Relaxed structures: P21/c Bi2O3(10-1) on P63/mmc LaSeF(0001)

1 cell of Bi2O3(10-1) on 4 of LaSeF(0001), with [101] along [01-10]; the film is strained by +4.4% and −2.8% in the plane and −0.2% along its normal. The learned potential PET-MAD placed the film on the substrate, for up to three pairs of terminations. DFT then relaxed up to 6 Å on each side of the interface, with the rest of the substrate held and the rest of the film rigid, and the same atoms of each slab alone.

The interface (28 Bi, 20 F, 20 La, 42 O and 20 Se atoms), relaxed in r2SCAN+rVV10:
130
Lattice="-6.308 -3.642 0 4.2054 -7.2839 0 0 0 56" pbc="T T F"
F -1.533 -8.174 7.206
F -3.636 -4.532 7.206
La -2.314 -6.198 8.315
La -4.417 -2.556 8.315
Se -0.035 -7.305 9.913
Se -2.137 -3.663 9.913
Se 2.102 -3.642 9.99
Se -0.001 0 9.99
La -2.107 -8.504 12.006
F -2.072 -6.056 12.022
F 2.086 -6.083 11.986
La -4.209 -4.862 12.006
La 0.014 -4.853 11.984
F -4.175 -2.413 12.022
F -0.017 -2.442 11.986
La -2.088 -1.211 11.984
Se 0 -7.284 14.053
Se -2.103 -3.642 14.053
Se 2.103 -3.642 14.053
Se 0 0 14.053
F -2.103 -8.498 16.102
La -2.103 -6.07 16.102
La 2.103 -6.07 16.102
F -4.205 -4.856 16.102
F 0 -4.856 16.102
La -4.205 -2.428 16.102
La 0 -2.428 16.102
F -2.103 -1.214 16.102
Se 0 -7.284 18.15
Se -2.103 -3.642 18.15
Se 2.103 -3.642 18.15
Se 0 0 18.15
La -2.103 -8.498 20.198
F -2.103 -6.07 20.198
F 2.103 -6.07 20.198
La -4.205 -4.856 20.198
La 0 -4.856 20.198
F -4.205 -2.428 20.198
F 0 -2.428 20.198
La -2.103 -1.214 20.198
Se 0 -7.284 22.246
Se -2.103 -3.642 22.246
Se 2.103 -3.642 22.246
Se 0 0 22.246
La 2.082 -6.074 24.27
La -2.1 -6.047 24.319
F -4.222 -4.863 24.303
F 0.002 -4.848 24.293
La -4.177 -2.428 24.285
La -0.016 -2.446 24.311
F -2.089 -1.213 24.284
F -2.121 -8.509 24.387
Se 0.064 -7.248 26.307
Se -0.025 -0.066 26.349
Se -2.107 -3.633 26.403
Se 2.05 -3.613 26.392
La -1.928 -8.456 27.78
La -4.171 -4.715 28.12
F -2.572 -6.583 29.046
F -0.754 -9.956 29.127
O 0.854 -2.277 29.769
Bi -0.803 -3.779 29.912
O -2.986 -4.675 30.739
Bi -3.986 -6.639 31.074
O 0.641 -4.786 31.089
O -1.348 -2.651 31.625
Bi -0.357 -0.635 32.175
O -0.787 -10.008 32.333
Bi -1.314 -7.977 32.596
O -4.877 -5.457 32.617
Bi -3.035 -3.789 32.681
O 0.853 -7.326 32.76
Bi 0.691 -5.292 33.253
O 2.976 -5.186 33.411
O -1.714 -5.563 33.595
O -0.574 -0.867 34.304
O -0.973 -8.178 34.687
Bi 1.202 -8.491 34.881
Bi 0.843 -2.373 35.186
O 1.305 -6.411 35.346
O -3.855 -4.436 35.352
Bi -2.856 -9.387 35.453
Bi -2.046 -5.458 35.811
O -1.004 -3.526 36.084
O -3.524 -7.484 36.278
O 1.052 -8.664 37.048
O 0.63 -1.702 37.244
Bi -4.639 -3.414 37.517
Bi 0.434 -6.699 37.889
O 2.628 -6.128 38.045
O -2.826 -4.438 37.97
Bi -1.208 -2.812 38.12
Bi -3.611 -7.683 38.496
O -1.432 -7.797 38.759
O 0.19 -4.312 38.964
O -4.89 -3.41 39.733
O 0.932 -7.215 39.94
Bi 3.11 -7.328 40.2
Bi -3.499 -4.915 40.574
O -3.136 -8.883 40.652
O -1.879 -3.291 40.724
Bi -0.941 -8.313 40.811
Bi -0.07 -4.317 41.179
O 0.972 -2.385 41.453
O -1.548 -6.343 41.646
O 3.028 -7.523 42.417
O -3.702 -4.203 42.613
Bi -2.663 -2.273 42.885
Bi 2.354 -5.623 43.261
O -1.779 -8.645 43.376
O -0.847 -3.269 43.353
Bi 0.79 -1.7 43.504
Bi -1.694 -6.586 43.853
O 0.49 -6.792 44.067
O -4.186 -6.883 44.398
O -3.038 -2.228 45.057
O 2.838 -6.159 45.305
Bi -1.191 -9.79 45.514
Bi -1.595 -3.883 45.885
O -1.274 -7.752 45.995
Bi 0.887 -7.062 46.151
O 0.111 -2.213 46.18
O 0.287 -5.056 46.548
Bi 1.937 -3.452 46.59
O -3.263 -5.105 46.863
O -5.282 -3.123 47.689
O -1.937 -2.998 47.821
Bi -0.56 -1.297 47.992
Bi -3.709 -4.144 48.662
O 1.105 -2.209 48.775

The strained slab of P21/c Bi2O3(10-1) alone (28 Bi and 42 O atoms), relaxed in r2SCAN+rVV10:
70
Lattice="-6.308 -3.642 0 4.2054 -7.2839 0 0 0 32" pbc="T T F"
O 3.729 -6.77 6.611
Bi -1.994 -1.188 6.682
Bi -5.128 -4.052 7.386
O -3.765 -2.344 7.521
O -0.449 -2.23 7.649
O 1.759 -7.496 8.462
O -1.745 -7.58 8.817
Bi 2.886 -5.531 8.755
O -1.587 -10.426 9.191
Bi -2.349 -5.573 9.198
O -0.186 -4.879 9.349
Bi 0.117 -8.751 9.466
Bi -0.289 -2.847 9.831
O -4.308 -6.46 10.037
O -2.64 -3.134 10.288
O 2.724 -5.756 10.937
O -1.953 -5.832 11.277
Bi 0.22 -6.05 11.5
Bi 4.054 -7.282 11.838
O -0.623 -9.352 12.001
O 0.299 -3.982 11.965
Bi -3.84 -7.005 12.082
Bi -3.013 -3.078 12.46
O -1.971 -1.146 12.733
O -4.491 -5.104 12.926
O 0.085 -6.283 13.697
O -2.44 -10.248 13.893
Bi -1.401 -8.317 14.165
Bi -0.533 -4.319 14.538
O 0.412 -9.341 14.619
O 1.661 -3.747 14.694
Bi 2.03 -7.716 14.769
Bi -4.578 -5.303 15.145
O -2.399 -5.417 15.408
O -0.777 -1.932 15.613
O -1.652 -8.314 16.382
O -0.035 -4.835 16.589
Bi 2.143 -4.947 16.849
Bi -0.26 -9.819 17.223
O -4.103 -6.503 17.301
O 1.359 -8.195 17.373
Bi -1.908 -5.933 17.46
Bi -1.037 -1.937 17.828
O -6.303 -3.647 18.102
O -2.515 -3.963 18.295
O 2.061 -5.142 19.066
O -0.464 -9.107 19.262
Bi 0.575 -7.176 19.534
Bi 1.387 -3.242 19.91
O 2.392 -8.173 20.002
O -2.746 -6.265 20.025
Bi -2.279 -10.246 20.152
Bi -2.661 -4.206 20.502
O -0.477 -4.412 20.715
O -5.153 -4.503 21.047
O 0.2 -7.132 21.706
O 1.871 -3.779 21.954
Bi -2.158 -7.409 22.163
Bi -2.562 -1.503 22.534
O -2.241 -5.372 22.644
O 3.349 -7.117 22.829
Bi -0.08 -4.682 22.799
Bi -5.338 -4.714 23.239
O -0.68 -2.675 23.197
O -4.23 -2.725 23.512
O -2.044 -8.027 24.338
O 1.302 -7.901 24.47
Bi 2.678 -6.201 24.64
Bi -0.471 -9.048 25.311
O -1.964 -10.755 25.424

The interface (28 Bi, 20 F, 20 La, 42 O and 20 Se atoms), relaxed in r2SCAN+rVV10:
130
Lattice="-6.308 -3.642 0 4.2054 -7.2839 0 0 0 53.76" pbc="T T F"
Se -4.077 -7.21 6.894
Se -6.18 -3.568 6.894
F -0.27 -5.011 8.18
F -2.372 -1.369 8.18
La 2.196 -6.018 8.479
La 0.093 -2.376 8.479
F -2.004 -8.444 8.817
F -4.106 -4.803 8.817
La -2.202 -6.13 8.922
La -4.304 -2.488 8.922
Se 0.065 -7.244 10.755
Se 2.031 -3.683 10.79
Se -2.038 -3.602 10.755
Se -0.072 -0.041 10.79
La -2.103 -8.498 12.822
F -2.103 -6.07 12.822
F 2.103 -6.07 12.822
La -4.205 -4.856 12.822
La 0 -4.856 12.822
F -4.205 -2.428 12.822
F 0 -2.428 12.822
La -2.103 -1.214 12.822
Se 0 -7.284 14.87
Se -2.103 -3.642 14.87
Se 2.103 -3.642 14.87
Se 0 0 14.87
F -2.103 -8.498 16.919
La -2.103 -6.07 16.919
La 2.103 -6.07 16.919
F -4.205 -4.856 16.919
F 0 -4.856 16.919
La -4.205 -2.428 16.919
La 0 -2.428 16.919
F -2.103 -1.214 16.919
Se 0 -7.284 18.967
Se -2.103 -3.642 18.967
Se 2.103 -3.642 18.967
Se 0 0 18.967
La -2.103 -8.498 21.015
F -2.103 -6.07 21.015
F 2.103 -6.07 21.015
La -4.205 -4.856 21.015
La 0 -4.856 21.015
F -4.205 -2.428 21.015
F 0 -2.428 21.015
La -2.103 -1.214 21.015
Se -0.007 -7.318 23.048
Se -4.171 -7.244 23.018
Se -6.256 -3.644 23.107
Se -2.172 -3.647 23.094
La 2.033 -6.075 24.995
La -2.02 -6.119 25.092
F 0.123 -4.76 25.063
F 2.187 -8.421 25.231
La 0.032 -2.369 25.193
La -0.079 -9.662 25.27
F -2.289 -8.561 25.462
F -4.164 -6.553 26.125
O -5.627 -3.963 26.534
Se -2.157 -3.817 26.854
Se 0.014 -7.127 27.011
Bi -1.941 -1.263 28.355
Bi -4.809 -4.304 28.541
O -3.532 -2.45 29.067
O -0.082 -2.265 29.146
O -1.71 -10.354 29.993
O 1.875 -7.665 30.283
O -1.909 -7.575 30.342
Bi 2.792 -5.503 30.273
Bi -2.347 -5.539 30.664
O -0.174 -4.9 30.828
Bi 0.043 -8.861 30.907
Bi -0.207 -2.833 31.253
O -4.341 -6.444 31.535
O -2.822 -3.186 31.775
O 2.801 -5.71 32.393
O -1.956 -5.812 32.762
Bi 0.189 -6.075 32.958
Bi 4.043 -7.309 33.333
O -0.649 -9.368 33.506
O 0.335 -4.027 33.455
Bi -3.839 -7.027 33.569
Bi -3.024 -3.093 33.923
O -1.981 -1.161 34.197
O -4.501 -5.119 34.39
O 0.074 -6.298 35.161
O -2.45 -10.263 35.356
Bi -1.411 -8.332 35.629
Bi -0.543 -4.333 36.002
O 0.402 -9.356 36.083
Bi 2.02 -7.731 36.233
O 1.651 -3.762 36.157
Bi -4.589 -5.317 36.608
O -2.41 -5.432 36.871
O -0.787 -1.947 37.076
O -1.662 -8.329 37.845
O -0.046 -4.85 38.052
Bi 2.132 -4.962 38.312
Bi -0.271 -9.834 38.686
O 1.349 -8.21 38.836
O -4.113 -6.518 38.765
Bi -1.918 -5.948 38.923
Bi -1.048 -1.952 39.292
O -0.005 -0.02 39.565
O -2.525 -3.978 39.758
O 2.05 -5.157 40.529
O -0.474 -9.122 40.725
Bi 0.565 -7.191 40.997
Bi 1.377 -3.257 41.373
O 2.381 -8.188 41.465
O -2.757 -6.28 41.489
Bi -2.29 -10.261 41.616
Bi -2.671 -4.221 41.966
O -0.487 -4.426 42.179
O -5.164 -4.518 42.51
O 0.19 -7.147 43.169
O 1.861 -3.793 43.418
Bi -2.169 -7.424 43.626
Bi -2.572 -1.518 43.997
O -2.252 -5.386 44.108
O 3.338 -7.132 44.292
Bi -0.09 -4.697 44.263
Bi -5.349 -4.729 44.702
O -0.691 -2.69 44.66
O -4.241 -2.74 44.975
O -2.054 -8.042 45.801
O 1.291 -7.916 45.933
Bi 2.668 -6.216 46.104
Bi -0.481 -9.063 46.775
O -1.975 -10.77 46.888
